Relaxed structures from a DFT study of randomly placed V vacancies in VSi2 (P6222); 12.2 per 100 lattice sites, or 37% of the V sites

They can include metastable forms, forms that only their symmetry keeps from distorting, and reference structures, such as a clean host or a free molecule. Many lattices were held, and may come from another functional. Learned potentials proposed many of the starting structures, and made any amorphous part.

A periodic cell (126 Si and 40 V atoms), relaxed in PBEsol with the lattice free:
166
Lattice="-11.1505 3.9121 0.0475 2.2605 3.8473 -12.5699 -6.6739 -11.7659 -6.3365" pbc="T T T"
Si -12.263 -4.92 -18.252
V -10.014 -5.978 -17.926
Si -14.395 -3.315 -17.886
V -5.562 -5.961 -17.808
Si -7.805 -4.642 -17.836
Si -11.436 -5.135 -15.936
Si -11.143 -2.681 -15.799
Si -13.291 -1.47 -15.754
Si -4.453 -6.71 -15.714
Si -9 -5.844 -15.696
Si -6.657 -5.467 -15.673
V -4.441 -4.044 -15.724
Si -6.681 -2.775 -15.713
Si -2.162 -2.778 -15.746
Si -8.907 -1.403 -15.719
Si -4.408 -1.393 -15.71
V -11.098 -0.102 -15.674
V -6.62 -0.109 -15.694
Si -10.17 -4.455 -13.963
Si -14.148 -4.445 -14.013
Si -5.959 -6.974 -13.77
V -7.701 1.884 -13.651
Si -9.657 -6.968 -13.584
V -3.378 -5.977 -13.641
V -12.176 -5.866 -13.584
Si -5.587 -4.573 -13.613
Si -7.924 -3.363 -13.643
Si -3.288 -3.359 -13.638
V -10.047 -2 -13.573
V -5.568 -2.033 -13.606
Si -12.264 -0.779 -13.577
Si -7.799 -0.727 -13.618
Si -3.341 -0.724 -13.589
Si -1.009 0.521 -13.605
V -12.226 1.848 -13.596
V -3.231 1.863 -13.597
Si -7.648 4.451 -13.566
Si -10.005 0.644 -13.531
Si -5.505 0.592 -13.514
Si -9.934 3.109 -13.498
V -9.947 5.747 -13.544
Si -5.458 2.997 -13.354
Si -12.216 -3.251 -13.089
Si -14.68 -3.591 -11.658
Si -9.963 -8.442 -11.56
Si -12.32 -7.374 -11.607
Si -7.791 -7.201 -11.606
Si -7.774 -4.66 -11.574
V -1.063 1.861 -11.551
V -5.517 -5.962 -11.548
Si -3.215 -4.684 -11.545
Si -5.585 -3.36 -11.517
Si -10.052 -3.241 -11.497
V -3.336 -2.087 -11.535
V -7.801 -2.049 -11.543
Si -9.985 -0.674 -11.456
Si -1.164 -0.741 -11.45
Si -7.713 0.503 -11.51
Si -12.192 0.625 -11.458
Si -7.79 3.133 -11.514
Si 1.122 3.213 -11.462
Si -5.491 4.515 -11.482
Si -1.108 4.475 -11.455
V -7.744 5.79 -11.48
Si -5.615 -0.748 -11.373
Si -3.292 0.521 -11.39
Si -3.311 3.178 -11.418
Si -10.025 4.492 -11.445
Si -12.754 -4.945 -11.276
Si -5.749 -8.45 -11.135
Si -8.988 1.354 -9.663
Si -8.983 -6.509 -9.584
Si -4.578 1.883 -9.623
Si -9 -9.37 -9.523
Si -4.322 -6.605 -9.473
Si -13.437 -6.52 -9.45
Si -11.118 -5.284 -9.538
Si -6.67 -5.267 -9.46
V -4.396 -4.029 -9.47
V -8.918 -3.931 -9.468
Si -11.138 -2.508 -9.461
Si -11.07 2.541 -9.452
V -11.182 -7.86 -9.43
Si -6.608 -2.668 -9.4
Si -2.187 -2.645 -9.423
Si -13.257 -1.298 -9.387
Si -8.824 -1.335 -9.406
Si -2.14 2.003 -9.433
V -8.819 3.844 -9.409
Si -8.863 6.38 -9.354
Si -4.472 -1.515 -9.335
V -11.032 -0.002 -9.31
Si 0.181 1.393 -9.338
Si -6.585 4.909 -9.246
Si -15.863 -5.439 -9.101
Si -6.847 2.389 -8.92
Si -14.279 -4.488 -7.614
Si -5.091 3.569 -7.641
Si -5.655 -7.249 -7.455
Si -0.961 3.077 -7.45
V -10.045 -9.794 -7.391
Si -7.852 -8.495 -7.355
Si -10.003 -7.197 -7.396
V -12.266 -5.886 -7.351
V -7.808 -5.919 -7.354
Si -10.064 -4.579 -7.373
Si -5.568 -4.643 -7.38
Si -12.226 -3.277 -7.391
Si -3.323 -3.287 -7.353
Si -7.535 -0.699 -7.419
Si -3.331 -0.617 -7.444
Si -1.148 0.546 -7.411
Si -12.313 -8.427 -7.319
Si -7.757 -3.309 -7.34
V -14.479 -2.029 -7.291
V -9.982 -1.973 -7.327
Si -12.232 -0.629 -7.265
Si -9.814 0.619 -7.281
V -12.212 1.931 -7.269
V -3.307 1.981 -7.342
Si -9.992 3.217 -7.318
Si -14.593 -6.966 -7.245
Si -8.039 4.971 -7.178
Si -5.657 1.139 -7.002
Si -5.579 -0.918 -5.621
Si -7.816 3.157 -5.417
Si -5.592 -8.59 -5.306
V -9.99 -5.88 -5.255
V -5.55 -5.936 -5.276
Si -12.227 -4.562 -5.25
Si -5.545 -3.304 -5.262
V -7.767 -1.974 -5.256
V -3.363 -1.979 -5.255
V -1.119 1.944 -5.268
Si -9.943 4.689 -5.332
Si -7.819 -7.236 -5.237
Si -12.143 -7.15 -5.184
Si -7.765 -4.607 -5.244
Si -3.29 -4.616 -5.244
Si -14.512 -3.399 -5.236
Si -10.033 -3.311 -5.231
V -12.219 -1.98 -5.223
Si -9.963 -0.666 -5.212
Si -1.163 -0.621 -5.161
Si -12.26 0.637 -5.181
Si -7.697 0.618 -5.221
Si -3.351 0.627 -5.182
V -9.995 1.949 -5.192
Si -4.484 -1.345 -3.185
Si -0.061 1.102 -3.179
Si -4.626 1.365 -3.225
Si -6.698 2.71 -3.199
V -8.897 3.876 -3.17
V -4.432 -3.996 -3.13
Si -11.11 -2.689 -3.123
Si -6.656 -2.703 -3.126
Si -2.227 -2.622 -3.133
Si -13.325 -1.293 -3.096
Si -8.814 -1.264 -3.121
V -11.093 -0.032 -3.101
Si -8.792 1.336 -3.052
Si -11.096 2.552 -3.089
Si -3.25 -0.649 -1.092
Si -5.521 0.535 -1.093
Si -1.13 0.653 -1.076
Si -9.998 3.229 -1.02

A periodic cell (126 Si and 40 V atoms), relaxed in PBEsol with the lattice free:
166
Lattice="-2.2397 3.8898 12.6458 11.2555 -3.7792 6.2984 6.7999 11.5538 0.0518" pbc="T T T"
Si 1.398 0.777 0.933
Si 5.681 8.389 1.111
Si 3.629 4.696 1.219
Si 6.85 2.571 2.923
Si 9.142 6.474 2.85
V 2.246 0.048 3.125
Si -0.012 1.294 3.096
Si 4.487 1.288 3.051
Si 2.213 2.544 3.091
Si 4.632 6.316 3.094
Si 6.864 10.228 3.114
Si 4.462 -1.252 3.192
Si 2.279 5.055 3.216
V 6.86 7.72 3.215
Si 4.597 8.97 3.259
Si 9.069 9.046 3.27
Si 7.123 5.332 3.619
V 7.87 -1.87 5.247
Si 7.936 0.667 5.239
V 5.651 1.98 5.194
Si 3.386 3.244 5.181
Si 7.826 3.252 5.168
Si 5.493 4.499 5.182
Si 5.611 -0.552 5.269
Si 10.171 -0.627 5.343
Si 3.389 0.786 5.297
V 1.116 1.901 5.27
V 10.148 2 5.295
Si 12.363 3.312 5.289
Si 1.085 4.533 5.298
Si 10.03 4.532 5.334
V 3.399 5.844 5.318
Si 10.573 6.942 5.277
Si 5.58 7.128 5.255
Si 14.644 7.156 5.338
Si 3.312 8.407 5.349
Si 12.444 8.494 5.272
Si 8.052 10.931 5.297
Si 5.749 12.183 5.296
Si 7.498 8.666 5.426
Si 12.061 -0.728 7.272
Si 7.876 -0.553 7.349
Si 5.62 0.717 7.33
V 7.917 2.018 7.332
Si 5.646 3.317 7.322
Si 7.883 4.642 7.284
Si 7.833 7.122 7.299
Si 10.118 10.873 7.33
Si 10.093 0.734 7.413
V 12.423 1.989 7.397
Si 1.162 3.203 7.351
Si 10.199 3.328 7.4
Si 14.66 3.363 7.368
Si 3.36 4.549 7.416
Si 12.418 4.625 7.378
V 1.151 5.834 7.418
V 14.663 5.834 7.425
V 5.598 5.868 7.411
V 10.129 5.922 7.38
Si 12.432 7.102 7.388
Si 16.913 7.148 7.382
Si 5.696 8.436 7.378
Si 14.671 8.411 7.443
Si 10.217 8.46 7.406
V 12.435 9.693 7.445
Si 5.675 10.869 7.434
V 5.699 13.524 7.423
Si 3.455 7.16 7.471
Si 7.924 12.08 7.483
Si 9.057 -1.261 9.396
Si 4.479 1.402 9.391
Si 6.742 2.659 9.418
V 0.048 3.84 9.443
V 9.017 3.967 9.447
Si 8.95 9.062 9.435
V 6.77 0.077 9.457
V 11.275 0.078 9.467
Si 2.317 2.593 9.459
Si 11.231 2.614 9.542
V 4.523 3.9 9.492
V 13.539 3.891 9.493
Si 6.765 5.168 9.461
Si 8.995 6.565 9.477
V 6.746 7.745 9.522
V 15.796 7.739 9.513
V 11.276 7.787 9.515
Si 4.43 9.023 9.536
Si 11.297 10.405 9.509
V 4.527 11.598 9.532
Si 9.052 1.407 9.561
Si 2.306 5.183 9.573
Si 11.301 5.239 9.555
Si 4.479 6.427 9.614
Si 13.501 6.447 9.618
V 2.251 7.741 9.576
Si 13.546 8.988 9.565
Si 6.819 12.774 9.554
Si 6.503 10.159 9.914
Si 8.186 11.067 11.279
Si 10.083 -0.516 11.542
Si 7.801 3.306 11.53
V 7.874 5.842 11.543
V 10.17 9.673 11.541
Si 7.858 0.742 11.627
V 5.634 1.981 11.556
Si -1.102 3.203 11.641
Si 3.277 3.363 11.6
Si 12.369 3.379 11.611
Si 10.034 4.515 11.643
Si 1.001 4.557 11.643
Si 5.566 4.692 11.639
Si 10.133 7.061 11.623
V 14.722 9.702 11.614
Si 3.325 10.901 11.639
Si 10.214 12.271 11.582
V 7.94 13.492 11.635
Si 1.237 7.047 11.723
Si 15.011 6.961 11.692
Si 5.672 7.199 11.695
Si 12.412 8.419 11.71
Si 7.887 8.474 11.658
Si 12.458 10.901 11.672
Si 5.633 12.278 11.713
Si 3.341 8.361 11.803
Si 10.142 0.805 13.622
Si 3.742 4.618 13.618
Si 12.047 6.922 13.601
Si 6.204 8.609 13.581
Si 5.401 10.813 13.594
Si 5.626 0.658 13.722
V 3.418 2.012 13.69
Si 1.039 3.013 13.748
Si 5.789 3.25 13.692
Si 10.185 3.325 13.746
Si 7.978 4.561 13.693
Si 12.511 4.622 13.731
Si 8.075 7.076 13.7
Si 10.136 8.392 13.701
Si 14.745 8.365 13.675
Si 10.241 10.971 13.666
Si 7.907 12.028 13.653
Si 2.952 6.834 13.784
Si 14.679 10.976 13.774
Si 13.522 6.505 15.725
Si 13.512 9.094 15.739
Si 6.864 2.618 15.795
V 4.536 3.885 15.809
Si 6.767 5.229 15.782
Si 11.23 5.233 15.776
Si 9.083 6.479 15.828
V 6.847 7.777 15.814
V 11.3 7.797 15.849
Si 11.346 10.292 15.754
Si 15.837 10.401 15.841
V 9.054 11.635 15.806
Si 11.341 12.887 15.831
Si 9.068 1.405 15.867
Si 11.236 2.625 15.903
V 9.012 3.961 15.859
V 13.582 11.617 15.91
Si 9.104 9.114 15.961
Si 10.211 4.537 17.941
V 12.355 5.871 17.935
Si 12.432 8.445 17.907
V 14.653 9.735 17.912
Si 7.836 0.799 17.953

A periodic cell (126 Si and 40 V atoms), relaxed in PBEsol with the lattice free:
166
Lattice="-4.4535 -0.0137 12.5743 11.2895 -3.8757 6.349 6.7495 11.5765 0.0126" pbc="T T T"
Si 3.407 4.641 0.818
Si 1.203 0.677 0.99
Si 5.643 8.406 1.002
V 7.886 9.651 1.08
V 2.231 -0.009 3.112
Si 4.464 1.411 3.095
Si 4.489 8.938 3.145
Si 6.726 10.336 3.138
Si 4.522 -1.194 3.171
Si -0.047 1.293 3.156
Si 6.745 2.537 3.208
Si 2.265 5.088 3.192
Si 6.763 5.114 3.164
Si 4.51 6.422 3.162
Si 9.006 6.449 3.193
V 6.759 7.721 3.18
V 11.261 7.725 3.195
Si 8.977 8.97 3.198
Si 2.051 2.421 3.305
Si 3.662 3.184 4.904
V 7.915 -1.909 5.227
Si 3.109 0.822 5.249
Si 14.598 7.064 5.243
V 5.609 9.666 5.248
V 10.132 9.698 5.234
Si 1.093 -0.697 5.278
Si 5.64 -0.67 5.326
Si 7.837 0.639 5.327
Si -1.21 0.692 5.283
Si 7.942 3.185 5.333
Si 12.446 3.166 5.335
Si 5.704 4.401 5.258
Si 10.181 4.444 5.292
Si 1.17 4.459 5.294
V 3.454 5.671 5.27
V 7.864 5.782 5.302
V 12.357 5.793 5.298
Si 5.593 7.068 5.262
Si 10.108 7.108 5.307
Si 3.378 8.332 5.255
Si 12.385 8.431 5.336
Si 10.179 -0.747 5.407
Si 7.863 8.424 5.391
Si 1.342 0.756 7.207
Si 0.788 3.058 7.212
Si 3.497 -0.497 7.268
V 5.675 5.732 7.322
Si 16.919 6.994 7.306
Si 14.75 8.31 7.325
Si 7.856 -0.667 7.368
Si 12.462 -0.645 7.383
Si 5.695 0.712 7.354
Si 10.172 0.667 7.361
Si 10.188 3.128 7.401
Si 14.666 3.164 7.393
Si 3.493 4.327 7.439
Si 7.893 4.458 7.421
Si 12.372 4.476 7.417
V 10.152 5.77 7.395
V 14.626 5.754 7.382
Si 3.461 7.016 7.363
Si 12.441 7.107 7.41
Si 5.779 8.355 7.392
Si 10.107 8.421 7.38
V 3.481 9.615 7.371
Si 5.733 10.924 7.362
V 7.92 1.916 7.499
V 12.449 1.897 7.484
Si 7.887 7.066 7.491
Si 5.676 3.194 7.571
Si 2.284 2.627 9.261
Si 2.211 5.294 9.334
Si 6.778 -2.554 9.383
Si 4.625 -1.276 9.413
Si 9.11 -1.349 9.406
V -2.214 -0.095 9.441
V 2.311 0.05 9.414
Si 0.048 1.217 9.384
Si 4.533 1.468 9.42
V 0.065 3.848 9.44
Si 6.879 10.122 9.376
V 6.836 0.003 9.506
V 11.32 -0.032 9.501
V 13.523 3.808 9.533
V 9.052 3.871 9.509
Si 6.867 5.263 9.535
Si 4.566 6.313 9.456
V 11.263 7.731 9.458
V 15.769 7.673 9.497
Si 4.558 8.9 9.469
Si 9.121 1.271 9.596
Si 11.286 5.135 9.59
Si 13.483 6.351 9.556
Si 9.066 6.478 9.605
Si 11.282 2.543 9.651
Si 6.794 2.553 9.659
Si 9.274 9.146 9.787
Si 3.454 3.204 11.437
Si 7.759 8.293 11.426
Si 1.165 -0.645 11.505
Si 3.47 0.657 11.512
V 1.227 1.918 11.487
Si -1.081 3.116 11.543
Si 1.244 4.46 11.506
Si 5.591 4.511 11.451
Si 1.23 7.04 11.475
Si 3.303 8.35 11.513
Si 12.463 8.452 11.516
V 5.656 9.657 11.549
V 7.912 -1.953 11.564
Si 10.176 -0.707 11.611
Si 5.666 -0.597 11.615
Si -1.069 0.675 11.554
Si 8.204 2.924 11.607
V 3.429 5.776 11.569
Si 5.647 7.073 11.552
Si 14.643 7.074 11.61
Si 3.405 10.919 11.553
Si 7.944 0.497 11.688
Si 9.716 4.761 11.749
Si 10.666 6.863 11.729
Si 12.534 3.023 11.779
Si 5.72 3.134 13.549
Si 3.401 -0.739 13.582
Si -1.055 -0.647 13.635
Si 1.205 0.627 13.594
Si 10.147 3.224 13.582
Si 3.389 4.421 13.626
Si 7.922 4.526 13.614
V 1.208 5.784 13.645
Si 7.843 7.047 13.575
Si 12.484 6.995 13.587
Si 10.184 8.368 13.56
V 7.887 9.624 13.643
Si 7.963 -3.243 13.7
V 5.697 -1.969 13.666
Si 10.165 0.706 13.741
V 3.443 1.887 13.655
Si 1.064 3.22 13.685
Si 12.678 4.463 13.717
V 5.655 5.736 13.658
Si 3.457 7.079 13.651
Si 5.646 8.339 13.666
Si 5.75 0.617 13.812
V 7.965 1.888 13.751
Si 7.821 -0.661 13.856
Si 11.112 5.225 15.319
Si 9.224 -1.447 15.63
Si 4.572 -1.219 15.718
V 2.31 0.026 15.729
V 4.553 3.834 15.741
Si 9.053 6.421 15.679
V 11.315 7.683 15.731
Si 9.066 8.951 15.731
Si 6.823 -2.677 15.765
Si 6.769 2.56 15.819
V 9.062 3.866 15.768
Si 6.8 5.095 15.761
Si 13.514 6.329 15.848
Si 4.549 1.338 15.857
Si 9.135 1.326 15.938
Si 11.23 2.498 15.895
V 7.966 -1.965 17.81
Si 10.258 4.469 17.814
Si 5.668 -3.179 17.922
Si 7.847 0.59 17.851
